Relaxed structures: amorphous SiO2/HfO2 with an oxide layer of 50% Nb and 50% Sr

Each slab has the added oxide between SiO2 below and HfO2 above. Learned potentials melted, quenched and relaxed it. DFT then relaxed only its middle, for up to 12 steps.

A slab (Hf24Nb4O110Si24Sr4), relaxed in r2SCAN:
166
Lattice="10.5 0 0 0 10.5 0 0 0 30" pbc="T T F"
O 8.393 4.509 5.382
O 8.244 7.063 5.372
O 7.973 9.884 5.456
O 0.347 5.81 5.593
O 7.394 2.097 5.724
O 5.726 4.216 5.857
O 3.001 4.612 5.886
Si 9.213 5.822 5.908
O 9.852 1.128 6.06
Si 8.248 0.815 6.232
Si 7.237 3.66 6.16
Si 8.273 8.459 6.213
O 0.649 3.451 6.303
Si 1.443 4.853 6.396
O 4.195 2.248 6.493
Si 4.308 3.884 6.58
O 9.821 8.393 6.65
Si 0.405 1.994 6.94
O 1.873 1.411 7.191
O 9.158 5.789 7.535
O 1.326 9.439 7.46
Si 3.43 1.327 7.58
O 7.431 8.527 7.628
O 3.8 10.243 7.685
O 7.784 0.582 7.786
O 7.485 3.846 7.773
O 1.698 5.361 7.927
Si 0.031 8.687 8.053
O 4.382 4.26 8.184
O 3.086 7.684 8.247
O 10.147 2.132 8.336
Si 2.68 9.255 8.308
Si 8.338 4.94 8.631
Si 7.905 9.722 8.667
Si 1.965 6.646 8.866
O 0.535 7.417 8.923
O 9.495 9.501 8.997
O 3.798 1.893 9.053
Si 4.785 3.195 9.354
O 6.206 2.417 9.586
O 9.428 4.256 9.613
O 7.197 5.506 9.689
Si 9.9 2.721 9.796
O 2.36 9.691 9.828
O 7.098 9.669 10.036
O 2.218 6.056 10.311
O 8.678 1.843 10.427
O 4.92 4.224 10.663
O 0.634 2.626 10.823
Si 7.175 2.152 10.862
Si 6.397 4.936 10.998
O 4.051 7.228 11.496
Si 2.184 9.749 11.463
O 7.243 3.641 11.674
Si 2.493 6.826 11.704
Si 7.161 9.844 11.679
O 0.891 0.216 11.802
O 6.57 0.952 11.76
O 1.69 8.225 11.892
O 6.32 6.108 12.111
Si 0.746 1.763 12.211
O 3.464 10.294 12.188
O 6.005 8.837 12.26
Si 5.304 7.415 12.459
O 8.489 9.654 12.462
O 2.147 5.745 12.828
Sr 4.296 1.805 12.861
O 10.005 2.119 13.213
O 1.933 2.332 13.187
O 10.076 4.991 13.312
Hf 8.707 3.586 13.823
Si 0.958 5.567 13.954
O 4.847 7.099 13.977
O 7.229 2.322 14.16
Sr 9.637 8.687 14.329
O 5.426 4.163 14.473
O 0.857 6.949 14.732
O 7.386 7.468 14.721
O 1.556 4.362 14.943
Nb 6.296 6.04 14.898
O 1.031 0.552 14.962
Nb 0.968 2.525 15.008
Si 6.014 2.785 15.138
O 4.956 1.569 15.176
O 7.877 4.846 15.203
O 9.662 2.993 15.611
Sr 5.862 9.774 15.839
O 3.296 9.479 16.172
Sr 2.687 7.047 16.374
O 5.496 6.263 16.523
O 8.364 9.649 16.455
O 6.652 3.023 16.642
Nb 1.819 10.434 16.631
O 1.771 2.199 16.682
O 0.605 9.035 16.788
O 9.895 5.446 16.988
Hf 8.572 4.022 17.164
O 10.288 0.812 17.927
Nb 9.436 9.63 17.885
O 5.851 0.398 17.959
Hf 5.666 2.364 18.43
O 4.668 4.127 18.378
O 2.28 0.411 18.459
Hf 5.683 6.053 18.55
O 1.57 7.248 18.63
Hf 1.069 2.379 18.747
O 9.797 3.499 18.741
Hf 0.264 5.813 18.7
O 3.914 6.838 18.667
O 9.557 7.758 18.658
O 6.42 7.951 18.741
O 1.768 4.351 18.776
O 7.791 5.64 18.82
O 7.381 3.117 19.009
O 8.226 9.775 19.424
O 3.147 2.359 19.734
Hf 6.152 10.054 19.781
Hf 8.025 7.581 19.935
Hf 3.452 4.339 20.045
O 4.141 9.405 20.02
Hf 2.874 7.674 20.108
O 5.624 1.54 20.303
Hf 2.727 0.399 20.408
Hf 8.31 4.26 20.377
O 10.062 5.348 20.547
O 5.26 5.424 20.467
O 0.924 1.593 20.601
O 1.488 9.219 20.552
O 2.281 5.888 20.943
O 6.668 8.603 21.167
O 7.634 6.036 21.457
O 9.581 7.573 21.572
O 9.187 3.191 21.85
O 4.114 3.713 22.014
O 6.745 0.331 22.123
O 6.643 3.778 22.132
O 4.182 7.183 22.138
Hf 0.039 9.243 22.088
O 4.132 0.333 22.174
O 9.452 0.436 22.151
Hf 0.691 5.802 22.339
O 1.36 3.806 22.357
Hf 5.622 2.06 22.509
Hf 5.728 5.593 22.539
Hf 0.29 2.004 22.616
O 1.432 0.147 22.681
O 1.454 7.75 22.887
Hf 5.529 9.272 22.852
Hf 8.303 7.014 23.211
O 6.327 7.541 23.341
Hf 8.214 3.706 23.535
O 9.607 5.439 23.547
O 9.042 8.914 23.65
Hf 8.082 0.393 23.688
Hf 2.908 3.809 23.659
Hf 3.007 0.529 23.82
Hf 3.148 7.155 23.796
O 4.255 2.13 24.05
O 6.976 2.145 24.018
O 7.177 5.38 24.037
O 4.333 5.421 24.058
O 1.878 5.564 24.1
O 1.777 2.139 24.222
O 9.451 2.063 24.169
O 3.709 9.11 24.245
O 6.466 9.95 24.427

A slab (Hf24Nb4O110Si24Sr4), relaxed in r2SCAN:
166
Lattice="10.5 0 0 0 10.5 0 0 0 29" pbc="T T F"
O 4.413 2.258 5.026
O 3.94 5.146 5.076
O 2.058 3.404 5.214
O 4.41 7.723 5.33
O 5.436 10.142 5.417
O 2.868 0.084 5.486
O 1.858 6.798 5.485
O 9.622 7.086 5.534
Si 3.628 3.621 5.559
O 0.536 1.276 5.723
O 7.02 7.79 5.691
Si 4.308 0.776 5.774
Si 3.434 6.524 5.811
O 0.703 9.109 5.904
Si 5.616 8.594 5.981
Si 0.883 2.815 6.144
O 10.113 3.799 6.055
O 7.891 5.193 6.164
Si 0.564 7.515 6.162
Si 1.424 10.497 6.223
Si 8.194 6.815 6.285
Si 8.693 3.921 6.828
O 8.135 2.381 6.876
O 3.928 3.719 7.148
O 4.317 1.161 7.366
O 3.536 6.479 7.421
O 5.439 8.671 7.597
O 1.507 2.741 7.66
O 1.609 0.13 7.845
O 0.491 7.145 7.758
O 6.822 0.281 7.894
O 8.406 7.182 7.866
Si 4.563 2.6 8.103
Si 7.302 1.797 8.16
O 6.127 2.892 8.201
O 8.848 4.271 8.389
Si 1.221 1.483 8.647
Si 6.03 9.64 8.748
Si 9.74 7.282 8.804
Si 3.772 6.444 9.049
O 10.194 1.309 9.161
O 4.141 2.751 9.625
O 5.319 6.143 9.622
O 7.842 1.858 9.663
O 2.811 5.287 9.686
O 7.053 8.997 9.744
O 4.921 10.331 9.718
O 3.287 7.817 9.835
O 9.544 8.496 9.842
Si 8.995 4.646 9.917
O 9.799 6.033 9.853
O 1.938 1.646 10.091
Si 9.281 1.916 10.362
O 7.455 4.646 10.406
O 9.761 3.441 10.681
Si 8.162 8.413 10.724
Si 3.205 2.306 10.834
Si 6.446 5.831 10.779
O 7.478 7.022 11.127
Si 2.539 5.18 11.294
Si 4.928 10.458 11.344
Si 3.237 7.948 11.483
O 2.882 3.634 11.717
O 3.893 1.158 11.75
O 9.058 1.159 11.763
O 1.104 5.655 11.795
O 6.38 0.38 11.897
O 4.401 9.015 11.919
O 3.513 6.377 11.984
O 8.38 9.216 12.072
O 5.859 5.401 12.239
O 1.872 8.299 12.277
Si 7.908 0.211 12.455
Nb 1.039 6.845 13.4
O 9.873 7.241 13.753
O 7.925 0.397 14.01
Nb 5.616 5.646 14.091
O 1.088 4.967 14.212
O 3.91 5.341 14.689
O 6.181 7.236 14.882
O 6.555 4.365 14.952
O 1.753 7.218 15.187
Sr 1.213 0.939 15.273
O 2.433 3.097 15.641
Nb 2.247 4.844 15.631
O 9.453 2.248 15.677
O 3.393 10.406 15.748
Hf 8.261 0.498 15.943
O 6.501 1.858 15.899
O 9.844 9.861 15.969
Sr 9.941 7.484 16.214
Hf 4.987 0.627 16.54
O 6.479 9.668 16.481
Hf 6.227 3.636 16.855
O 0.464 4.843 16.873
Hf 6.259 7.669 16.864
Sr 2.664 8.515 17.144
Nb 9.925 3.26 17.164
O 5.652 5.653 17.185
O 4.608 2.47 17.415
O 0.725 1.924 17.509
O 8.089 3.829 17.561
O 2.931 5.478 17.561
O 7.97 7.304 17.7
O 8.2 1.006 17.969
O 4.804 7.83 18.306
O 4.484 0.169 18.439
O 0.913 7.229 18.448
O 1.1 10.247 18.849
Hf 1.447 5.165 18.934
Hf 4.65 5.788 19.015
O 10.416 3.648 19.149
O 5.511 3.935 19.213
O 2.547 3.284 19.267
Hf 4.34 2.245 19.434
Hf 1.069 1.698 19.491
Hf 8.026 0.18 19.674
Hf 8.063 7.445 19.741
O 6.689 9.044 19.775
O 9.31 9.041 19.79
Hf 0.884 8.611 19.867
Sr 8.05 3.939 19.967
O 2.89 8.658 19.954
Hf 4.649 9.436 19.965
O 6.181 1.109 20.246
O 2.886 5.904 20.158
O 9.589 6.223 20.25
O 6.374 6.271 20.172
O 2.918 0.999 20.314
O 9.706 1.194 20.298
O 1.023 2.434 21.877
O 4.525 2.432 21.875
O 8.025 2.432 21.875
O 1.024 7.685 21.885
O 4.523 7.683 21.88
O 8.029 7.681 21.883
O 1.026 5.159 22.077
O 4.525 5.158 22.076
O 8.028 5.157 22.075
O 1.026 10.407 22.074
O 4.527 10.406 22.072
O 8.03 10.405 22.075
Hf 2.776 1.021 22.36
Hf 6.279 1.02 22.359
Hf 9.777 1.021 22.362
Hf 2.776 6.273 22.368
Hf 6.277 6.27 22.366
Hf 9.776 6.273 22.369
Hf 1.025 3.685 23.463
Hf 4.526 3.683 23.461
Hf 8.026 3.683 23.461
Hf 1.026 8.937 23.467
Hf 4.527 8.936 23.464
Hf 8.028 8.935 23.466
O 2.778 2.39 23.831
O 6.276 2.391 23.829
O 9.773 2.389 23.834
O 2.782 7.642 23.84
O 6.274 7.642 23.834
O 9.774 7.64 23.843
O 2.775 4.831 23.891
O 6.276 4.831 23.889
O 9.776 4.83 23.891
O 2.776 10.083 23.887
O 6.278 10.083 23.887
O 9.779 10.082 23.89

A slab (Hf24Nb4O110Si24Sr4), relaxed in r2SCAN:
166
Lattice="10.5 0 0 0 10.5 0 0 0 30" pbc="T T F"
O 0.461 9.756 5.439
O 0.655 1.933 5.544
O 9.621 7.134 5.634
O 3.019 0.403 5.871
O 9.746 4.379 5.938
Si 1.363 0.512 6.048
Si 9.87 8.713 6.132
O 8.379 9.39 6.122
Si 10.28 2.947 6.529
Si 9.252 5.818 6.581
O 5.738 10.232 6.551
Si 4.124 10.233 6.929
O 7.651 5.815 6.987
O 3.642 8.702 6.989
O 8.962 2.128 7.067
O 4.944 6.432 7.065
Si 7.14 9.61 7.179
O 2.16 6.698 7.528
O 0.056 8.493 7.585
O 1.25 0.537 7.664
Si 3.674 7.267 7.7
O 0.745 3.134 7.844
Si 6.43 6.566 7.779
O 6.796 8.162 7.843
O 10.139 5.967 7.938
Si 0.728 7.141 8.18
O 7.773 0.113 8.292
O 4.055 0.388 8.422
Si 8.644 1.46 8.518
Si 0.999 1.764 8.701
O 10.077 1.221 9.299
O 6.143 5.999 9.301
O 3.961 7.389 9.295
O 8.079 2.597 9.569
O 2.187 1.784 9.734
Si 3.744 1.226 9.828
O 0.828 6.992 9.822
O 4.572 2.617 10.063
O 10.112 4.368 10.258
Si 4.942 6.484 10.283
Si 8.895 3.351 10.793
Si 10.477 5.886 10.768
O 3.887 0.22 11.034
O 4.448 5.129 10.958
O 9.078 6.635 11.155
O 5.011 7.752 11.312
Sr 2.54 8.769 11.289
Si 4.572 3.536 11.434
O 7.861 4.383 11.491
O 9.45 2.362 11.952
O 0.802 5.76 12.123
Si 8.129 5.798 12.185
O 3.153 3.331 12.256
O 5.718 3.06 12.445
O 6.72 6.462 12.466
Si 5.811 7.756 12.732
O 6.631 9.151 12.874
O 2.561 7.139 13.255
O 8.39 0.446 13.395
Sr 4.64 0.706 13.391
O 2.923 9.517 13.419
Si 9.038 1.943 13.493
Si 1.431 6.079 13.59
O 8.745 5.702 13.686
O 8.992 8.347 13.744
Si 3.167 3.76 13.842
O 4.855 7.505 13.94
Si 7.862 9.526 13.927
O 7.965 3.002 14.046
O 4.521 4.596 14.153
O 1.877 4.671 14.219
Si 3.416 8.264 14.331
O 10.303 1.851 14.515
Nb 6.266 3.783 14.56
O 0.367 6.762 14.634
Si 9.258 6.962 14.577
O 3.111 2.389 14.706
O 5.563 2.29 15.256
O 4.421 9.448 15.329
O 7.345 9.47 15.424
O 2.735 7.736 15.756
O 6.652 4.777 16.073
O 8.749 7.11 16.093
Nb 0.005 1.958 16.458
Nb 3.86 2.329 16.59
O 5.369 7.145 16.701
O 9.435 3.293 16.816
Sr 0.527 8.571 16.798
O 4.221 4.057 16.916
O 9.792 0.335 17.003
O 1.94 1.901 16.956
Hf 7.091 8.216 17.009
Nb 3.988 8.788 17.002
O 4.91 0.907 17.166
O 2.479 9.867 17.407
Hf 5.6 5.39 17.859
O 5.593 9.27 18.01
Sr 9.145 5.357 18.117
O 8.254 9.075 18.439
O 7.104 6.791 18.57
O 3.502 7.499 18.64
O 0.94 4.452 18.672
O 0.53 7.109 18.741
O 0.215 1.849 18.814
O 3.721 2.166 18.792
Hf 2.045 0.785 18.869
O 6.717 4.108 18.901
O 7.373 1.318 19.031
Hf 9.203 0.34 19.204
Hf 5.416 0.638 19.157
O 4.08 4.974 19.3
Hf 2.171 5.892 19.299
O 0.644 9.859 19.344
O 3.573 10.229 19.804
O 9.104 4.201 20.24
Hf 7.515 2.966 20.308
Hf 0.37 3.312 20.308
Hf 7.427 8.145 20.264
Hf 3.697 3.325 20.442
Hf 0.158 8.221 20.414
Hf 4.141 8.382 20.402
O 5.928 9.608 20.445
O 9.021 9.522 20.715
O 9.186 1.742 20.839
O 2.089 1.911 20.75
O 5.517 2.128 20.765
O 9.081 6.998 20.82
O 2.139 7.335 20.847
O 2.071 4.536 20.866
O 5.643 7.097 20.854
O 0.37 3.021 22.495
O 3.867 3.022 22.492
O 7.369 3.023 22.492
O 0.372 8.274 22.488
O 3.87 8.272 22.49
O 7.372 8.274 22.489
O 0.369 0.494 22.689
O 3.869 0.495 22.685
O 7.371 0.497 22.687
O 0.367 5.745 22.689
O 3.87 5.746 22.688
O 7.367 5.745 22.687
Hf 2.119 1.609 22.976
Hf 5.62 1.61 22.974
Hf 9.121 1.61 22.978
Hf 2.119 6.859 22.973
Hf 5.619 6.861 22.974
Hf 9.117 6.859 22.975
Hf 0.368 4.273 24.079
Hf 3.869 4.273 24.077
Hf 7.367 4.273 24.077
Hf 0.369 9.521 24.076
Hf 3.869 9.523 24.075
Hf 7.37 9.524 24.075
O 2.119 2.977 24.449
O 5.618 2.977 24.447
O 9.12 2.978 24.449
O 2.119 8.227 24.444
O 5.621 8.229 24.445
O 9.119 8.228 24.446
O 2.12 0.168 24.502
O 5.619 0.169 24.499
O 9.118 0.17 24.504
O 2.119 5.419 24.5
O 5.619 5.419 24.501
O 9.115 5.419 24.503

A slab (Hf24Nb4O110Si24Sr4), relaxed in r2SCAN:
166
Lattice="10.5 0 0 0 10.5 0 0 0 30" pbc="T T F"
O 3.448 8.718 5.438
O 0.634 7.739 5.593
O 6.03 9.548 5.568
O 8.596 8.468 5.926
O 4.009 0.845 6.034
Si 4.506 9.771 6.149
O 7.993 0.663 6.199
Si 2.166 7.961 6.164
O 9.42 3.087 6.318
Si 7.485 9.611 6.341
O 9.349 5.873 6.409
O 2.666 6.396 6.39
O 3.148 3.468 6.502
Si 9.773 7.464 6.482
O 10.472 0.589 6.584
Si 9.185 1.55 6.877
Si 3.411 1.947 7.097
Si 9.834 4.478 7.123
Si 2.521 4.906 7.098
O 0.948 4.583 7.272
O 1.863 9.152 7.278
Si 1.078 0.036 7.639
O 4.611 9.432 7.747
O 2.069 1.305 7.755
O 7.209 9.273 7.903
O 10.144 7.732 8.059
O 4.399 2.02 8.394
O 8.902 1.745 8.478
O 3.348 5.159 8.455
O 9.188 4.302 8.612
Si 5.838 8.989 8.701
O 0.243 10.16 8.979
O 5.655 7.423 9.09
Si 10.453 8.598 9.378
Si 9.32 2.925 9.525
O 6.01 3.438 9.801
Si 4.645 2.598 9.885
O 1.15 7.692 9.969
O 5.912 9.829 10.047
O 0.26 2.372 10.111
Si 3.255 5.14 10.103
O 3.413 3.552 10.436
O 7.185 5.635 10.521
Si 5.923 6.637 10.472
O 9.414 8.788 10.637
O 8.375 3.197 10.815
O 4.557 5.843 10.764
Si 6.959 4.038 10.991
O 4.81 1.526 11.078
O 2.1 5.718 11.092
Si 0.858 6.817 11.348
O 2.359 1.01 11.386
Si 0.865 1.602 11.417
O 6.167 7.761 11.637
Si 5.729 9.331 11.569
O 10.047 6.038 11.704
O 10.482 0.32 11.925
O 4.194 9.646 11.985
Si 3.803 0.726 12.061
Si 10.108 9.237 12.071
O 6.38 4.104 12.449
O 0.814 8.19 12.388
O 6.707 10.205 12.462
O 0.775 2.725 12.592
Sr 8.188 6.253 13.18
O 8.965 9.194 13.254
Sr 4.061 4.573 13.422
O 4.038 1.202 13.584
O 8.393 1.339 13.551
Si 7.813 10.328 13.604
Nb 9.754 2.651 13.751
O 8.756 4.069 13.999
O 5.038 6.619 14.059
O 2.143 5.069 15.033
O 7.142 10.209 15.037
Si 4.042 1.64 15.173
O 4.854 3.009 15.346
O 2.462 1.921 15.408
O 10.283 2.331 15.448
Si 5.624 6.634 15.502
O 9.604 6.146 15.626
O 6.919 7.608 15.78
Sr 7.234 2.572 15.903
O 6.389 5.22 15.889
O 4.583 0.602 16.319
Hf 0.965 5.782 16.274
O 1.706 7.759 16.551
O 4.511 7.009 16.719
Nb 1.283 2.211 16.837
Hf 8.062 6.02 16.918
Hf 7.31 9.4 16.856
O 0.665 0.537 17.139
O 8.446 0.43 17.274
O 0.635 4.02 17.284
O 8.378 4.067 17.392
Sr 4.493 4.322 17.648
O 8.58 8.031 17.644
Nb 3.047 7.676 17.734
O 2.951 2.207 18.076
O 2.333 5.858 18.137
Hf 4.433 0.717 18.348
O 3.148 9.51 18.32
O 6.546 6.036 18.383
O 5.983 9.651 18.369
O 5.764 2.262 18.505
O 9.846 6.033 18.585
Hf 9.832 0.49 18.734
O 0.506 2.26 18.855
Hf 9.611 3.86 18.942
O 0.477 9.147 18.903
Nb 9.597 7.792 19.369
O 8.633 2.01 19.471
O 8.643 9.646 19.749
O 2.838 7.581 19.858
O 3.031 4.112 20.147
O 3.212 0.699 20.19
Hf 2.017 2.378 20.202
Hf 6.853 2.51 20.206
O 8.106 4.322 20.209
Hf 1.905 5.723 20.215
Hf 2.015 9.5 20.208
Hf 6.733 5.816 20.276
Hf 6.767 9.218 20.272
O 8.133 7.393 20.465
O 0.501 4.195 20.608
O 0.636 0.544 20.697
O 6.004 0.588 20.685
O 5.652 4.117 20.724
O 0.441 7.39 20.736
O 5.634 7.607 20.741
O 1.703 2.345 22.367
O 6.953 2.335 22.368
O 1.706 5.833 22.361
O 6.955 5.837 22.364
O 1.705 9.336 22.366
O 6.956 9.331 22.367
O 4.428 2.335 22.56
O 9.676 2.34 22.558
O 4.43 5.834 22.558
O 9.679 5.837 22.554
O 4.429 9.334 22.558
O 9.681 9.34 22.56
Hf 0.296 4.088 22.848
Hf 0.296 7.586 22.845
Hf 0.294 0.59 22.85
Hf 5.544 0.584 22.851
Hf 5.545 4.086 22.85
Hf 5.548 7.584 22.851
Hf 2.959 2.336 23.949
Hf 2.961 5.834 23.946
Hf 8.213 5.835 23.948
Hf 2.961 9.333 23.948
Hf 8.211 9.335 23.949
Hf 8.21 2.337 23.951
O 1.667 0.592 24.32
O 6.917 0.585 24.32
O 1.668 4.092 24.323
O 6.919 4.089 24.32
O 1.669 7.585 24.317
O 6.92 7.586 24.324
O 4.107 0.583 24.373
O 9.357 0.588 24.376
O 4.11 4.085 24.374
O 9.36 4.087 24.373
O 4.109 7.584 24.374
O 9.361 7.585 24.37

A slab (Hf24Nb4O110Si24Sr4), relaxed in r2SCAN:
166
Lattice="10.5 0 0 0 10.5 0 0 0 29" pbc="T T F"
O 6.463 9.793 5.011
O 0.962 0.732 5.065
O 8.982 10.395 5.072
O 8.366 7.775 5.249
O 3.79 0.089 5.293
O 9.45 2.54 5.313
O 7.145 3.904 5.392
O 9.337 5.275 5.622
Si 7.912 9.303 5.59
Si 9.97 1.032 5.672
O 4.889 5.607 5.695
O 4.597 8.189 5.739
Si 5.062 9.721 5.849
Si 2.286 0.317 5.929
O 4.737 3.018 5.935
Si 8.681 3.822 5.96
Si 5.747 4.28 6.127
Si 9.066 6.73 6.304
Si 4.341 6.861 6.6
O 0.046 7.358 6.634
O 1.889 9.407 6.64
O 2.49 1.681 6.802
O 2.732 6.909 6.945
Si 3.699 2.698 7.125
Si 1.471 7.931 7.198
O 7.829 9.237 7.224
O 9.979 0.842 7.288
O 5.452 10.163 7.388
O 8.748 3.639 7.58
O 8.011 6.479 7.564
O 3.157 4.156 7.665
O 6.177 4.528 7.678
O 5.326 6.929 7.91
O 4.516 2.015 8.344
O 0.675 4.201 8.304
Si 6.609 5.971 8.284
Si 6.807 9.943 8.278
Si 9.308 0.716 8.748
O 7.672 0.773 8.692
Si 9.746 3.626 8.847
O 1.329 8.093 8.805
Si 2.156 4.206 8.957
O 9.84 9.785 9.255
O 9.782 2.108 9.497
O 6.433 9.195 9.65
O 2.425 2.795 9.764
O 6.816 6.054 9.85
Si 3.994 2.255 9.863
O 9.284 4.66 9.979
O 2.417 5.423 10.012
Si 0.252 8.65 9.982
O 9.966 7.265 10.404
O 4.882 3.464 10.451
Sr 3.375 8.165 10.517
O 3.899 0.9 10.739
Si 9.713 5.797 11.068
O 1.204 9.286 11.06
Si 6.983 9.372 11.237
Si 6.861 6.325 11.45
O 8.399 9.969 11.49
Si 2.179 5.445 11.706
O 0.541 5.201 11.825
O 6.583 7.878 11.787
O 5.969 10.472 11.933
Si 4.838 4.061 11.989
O 5.598 5.508 12.029
O 8.351 5.9 11.976
Sr 1.479 0.889 12.22
Si 4.415 0.289 12.251
O 3.208 4.281 12.271
O 2.576 6.843 12.3
O 3.613 9.433 12.464
Sr 7.809 1.552 12.774
O 5.638 3.004 12.847
O 3.849 1.307 13.335
O 10.109 1.728 13.315
O 6.326 1.053 14.543
Sr 2.635 8.46 14.464
O 1.051 0.06 14.766
Si 10.225 1.067 14.779
Nb 4.96 2.382 14.824
O 5.631 4.084 15.108
O 8.829 0.42 15.239
O 3.233 2.424 15.581
O 8.646 3.971 15.817
O 0.303 2.176 15.873
O 3.239 9.861 16.285
Hf 7.081 0.527 16.406
Hf 2.135 1.001 16.463
Hf 6.853 4.983 16.452
O 5.567 1.886 16.693
O 0.082 5.774 16.678
O 6.004 9.495 16.663
Nb 10.24 3.883 16.823
O 5.419 6.259 16.821
O 1.52 3.687 17.765
O 8.024 5.975 17.815
O 0.859 0.553 18.028
O 6.526 3.839 17.979
Hf 4.486 9.641 17.998
O 8.407 0.645 18.055
O 3.347 1.103 18.165
O 3.328 7.838 18.159
Nb 9.876 6.448 18.346
O 0.591 8.049 18.288
O 8.732 8.152 18.291
O 9.491 4.158 18.467
Hf 4.896 2.575 18.64
O 3.852 4.395 18.557
Hf 4.694 6.344 18.657
Hf 9.928 9.765 18.726
O 5.739 0.576 18.926
O 5.675 8.256 19.051
Nb 2.078 4.152 19.549
O 0.966 5.853 19.462
Hf 7.643 4.337 19.683
Hf 2.024 0.891 19.811
Hf 7.388 7.706 19.774
Hf 2.084 7.915 19.76
Hf 7.447 1.08 19.855
O 6.281 5.932 19.886
O 1.042 2.707 20.053
O 6.229 2.78 20.108
O 3.336 9.655 20.066
O 3.47 2.566 20.224
O 8.864 6.173 20.191
O 0.757 9.724 20.219
O 8.694 2.611 20.273
O 3.333 6.274 20.267
O 8.444 9.694 20.253
O 2.268 0.9 21.899
O 7.521 0.906 21.885
O 2.269 4.39 21.906
O 7.522 4.402 21.885
O 2.272 7.888 21.899
O 7.524 7.9 21.883
O 4.792 0.902 22.083
O 10.046 0.902 22.095
O 4.794 4.4 22.088
O 10.047 4.4 22.098
O 4.795 7.898 22.079
O 10.05 7.903 22.09
Hf 3.674 2.65 22.385
Hf 8.931 2.652 22.377
Hf 3.677 6.148 22.384
Hf 8.932 6.152 22.373
Hf 3.679 9.648 22.376
Hf 8.934 9.652 22.374
Hf 1.014 0.898 23.486
Hf 6.263 0.903 23.468
Hf 1.012 4.397 23.49
Hf 6.266 4.402 23.47
Hf 1.014 7.897 23.484
Hf 6.265 7.901 23.465
O 7.553 2.656 23.842
O 7.554 6.156 23.837
O 2.306 9.643 23.847
O 7.553 9.653 23.835
O 2.305 2.642 23.863
O 10.362 2.649 23.914
O 5.114 2.652 23.904
O 2.304 6.147 23.858
O 5.114 6.155 23.904
O 10.361 6.152 23.91
O 10.363 9.65 23.911
O 5.114 9.652 23.898
